Relaxed crystal structures

Ag3RuCl6 (R-3m), relaxed in r2SCAN+rVV10:
{"group": "R-3m", "cell": {"a": 10.898, "c": 7.255}, "sites": [["Ag", "9d", 0.5, 0, 0.5], ["Ru", "3a", 0, 0, 0], ["Cl", "18h", 0.1047, 0.8953, 0.1826]]}

Ag3RuCl6 (P-31c), relaxed in r2SCAN+rVV10:
{"group": "P-31c", "cell": {"a": 6.794, "c": 10.921}, "sites": [["Ru", "2c", "1/3", "2/3", 0.25], ["Ag", "2a", 0, 0, 0.25], ["Ag", "4f", "1/3", "2/3", 0.6139], ["Cl", "12i", 0.3169, 0.3737, 0.1258]]}

Ag3RuCl6 (C2), relaxed in r2SCAN+rVV10:
{"group": "C2", "cell": {"a": 6.771, "b": 11.842, "c": 6.168, "beta": 114.43}, "sites": [["Ru", "2a", 0, 0, 0], ["Ag", "2a", 0, 0.3324, 0], ["Ag", "4c", 0.1013, 0.6686, 0.2562], ["Cl", "4c", 0.7916, -0.0076, 0.2236], ["Cl", "4c", 0.2188, 0.1485, 0.2453], ["Cl", "4c", 0.2386, 0.8637, 0.2518]]}

Ag3RuCl6 (P-1), relaxed in r2SCAN+rVV10:
{"group": "P-1", "cell": {"a": 6.243, "b": 6.4, "c": 6.512, "alpha": 71.99, "beta": 84.77, "gamma": 61.5}, "sites": [["Ag", "1a", 0, 0, 0], ["Ag", "2i", 0.3605, 0.337, 0.0156], ["Ru", "1g", 0, 0.5, 0.5], ["Cl", "2i", 0.0103, 0.7298, 0.7174], ["Cl", "2i", 0.2994, 0.5782, 0.2913], ["Cl", "2i", 0.3132, 0.1275, 0.7417]]}

Ag3RuCl6 (P21/c), relaxed in r2SCAN+rVV10:
{"group": "P2_1/n", "cell": {"a": 6.473, "b": 6.741, "c": 9.543, "beta": 93.3}, "sites": [["Ru", "2a", 0, 0, 0], ["Ag", "2d", 0, 0, 0.5], ["Ag", "4e", 0.5423, 0.8986, 0.2354], ["Cl", "4e", 0.1516, 0.0399, 0.229], ["Cl", "4e", 0.7035, 0.1736, 0.0727], ["Cl", "4e", 0.152, 0.3002, 0.9322]]}

Ag3RuCl6 (R3), relaxed in r2SCAN+rVV10:
{"group": "R3", "cell": {"a": 6.793, "c": 16.324}, "sites": [["Ru", "3a", 0, 0, 0], ["Ag", "3a", 0, 0, 0.2407], ["Ag", "3a", 0, 0, 0.4207], ["Ag", "3a", 0, 0, 0.677], ["Cl", "9b", 0.9765, 0.6992, 0.9199], ["Cl", "9b", 0.2849, 0.0061, 0.0853]]}

Ag3RuCl6 (P2/m), relaxed in r2SCAN+rVV10:
{"group": "P2/m", "cell": {"a": 5.635, "b": 10.549, "c": 28.187, "beta": 89.68}, "sites": [["Ru", "4o", 0.8558, 0.3305, 0.1019], ["Ru", "4o", 0.3323, 0.1691, 0.102], ["Cl", "2m", 0.4849, 0, 0.1493], ["Cl", "2n", 1.0191, 0.5, 0.1465], ["Cl", "4o", -0.0004, 0.17, 0.1524], ["Cl", "4o", 0.5138, 0.3282, 0.1508], ["Cl", "2m", 0.1786, 0, 0.0565], ["Cl", "2n", 0.6973, 0.5, 0.0565], ["Cl", "4o", 0.6759, 0.1706, 0.0547], ["Cl", "4o", 0.1834, 0.3263, 0.0512], ["Ag", "2m", 0.2726, 0, 0.249], ["Ag", "2n", 0.2394, 0.5, 0.2506], ["Ag", "4o", 0.7536, 0.2499, 0.25], ["Cl", "2m", 0.7752, 0, 0.2552], ["Cl", "2n", 0.7387, 0.5, 0.2546], ["Cl", "4o", 0.2553, 0.2509, 0.2576], ["Ag", "2m", 0.763, 0, 0.3512], ["Ag", "2n", 0.7462, 0.5, 0.3507], ["Ag", "4o", 0.254, 0.2499, 0.3529], ["Cl", "2m", 0.2624, 0, 0.3525], ["Cl", "2n", 0.2468, 0.5, 0.3535], ["Cl", "4o", 0.754, 0.2503, 0.3528], ["Ag", "2m", 0.2539, 0, 0.4504], ["Ag", "2n", 0.2489, 0.5, 0.451], ["Ag", "4o", 0.7513, 0.25, 0.4501], ["Cl", "2m", 0.7537, 0, 0.4507], ["Cl", "2n", 0.7492, 0.5, 0.4507], ["Cl", "4o", 0.2513, 0.2497, 0.4514]]}

Ag3RuCl6 (Pna21), relaxed in r2SCAN+rVV10:
{"group": "Pna2_1", "cell": {"a": 11.809, "b": 11.004, "c": 6.716}, "sites": [["Ag", "4a", 0.3713, 0.38, 0.507], ["Ag", "4a", 0.1157, 0.4432, 0.4992], ["Ag", "4a", 0.3709, 0.577, 0.012], ["Ru", "4a", 0.1279, 0.248, 0.0093], ["Cl", "4a", 0.232, 0.092, 0.1675], ["Cl", "4a", 0.0078, 0.2618, 0.2968], ["Cl", "4a", 0.2498, 0.2345, 0.7265], ["Cl", "4a", 0.0222, 0.3952, 0.8442], ["Cl", "4a", 0.2404, 0.3968, 0.1628], ["Cl", "4a", 0.0146, 0.0934, 0.8599]]}

Ag3RuCl6 (C2/m), relaxed in r2SCAN+rVV10:
{"group": "C2/m", "cell": {"a": 6.721, "b": 11.485, "c": 6.144, "beta": 109.5}, "sites": [["Ru", "2a", 0, 0, 0], ["Ag", "2d", 0, 0.5, 0.5], ["Ag", "4g", 0, 0.3333, 0], ["Cl", "4i", 0.7745, 0, 0.2234], ["Cl", "8j", 0.2101, 0.1476, 0.2407]]}

Ag3RuCl6 (R-3), relaxed in r2SCAN+rVV10:
{"group": "R-3", "cell": {"a": 6.74, "c": 16.371}, "sites": [["Ru", "3a", 0, 0, 0], ["Ag", "3b", 0, 0, 0.5], ["Ag", "6c", 0, 0, 0.2983], ["Cl", "18f", 0.2811, 0.981, 0.081]]}

Ag3RuCl6 (P63/m), relaxed in r2SCAN+rVV10:
{"group": "P6_3/m", "cell": {"a": 6.307, "c": 24.675}, "sites": [["Ag", "12i", 0.0666, 0.3796, 0.0694], ["Ru", "4e", 0, 0, 0.1975], ["Cl", "2b", 0, 0, 0], ["Cl", "4f", "1/3", "2/3", 0.5184], ["Cl", "6h", 0.012, 0.3138, 0.25], ["Cl", "12i", 0.0196, 0.3163, 0.6407]]}

Ag3RuCl6 (P63/m), relaxed in r2SCAN+rVV10:
{"group": "P6_3/m", "cell": {"a": 6.267, "c": 25.219}, "sites": [["Ag", "12i", 0.0672, 0.3784, 0.0685], ["Ru", "4e", 0, 0, 0.1933], ["Cl", "2b", 0, 0, 0], ["Cl", "4f", "1/3", "2/3", 0.5185], ["Cl", "6h", 0.0078, 0.301, 0.25], ["Cl", "12i", 0.0176, 0.3184, 0.6393]]}
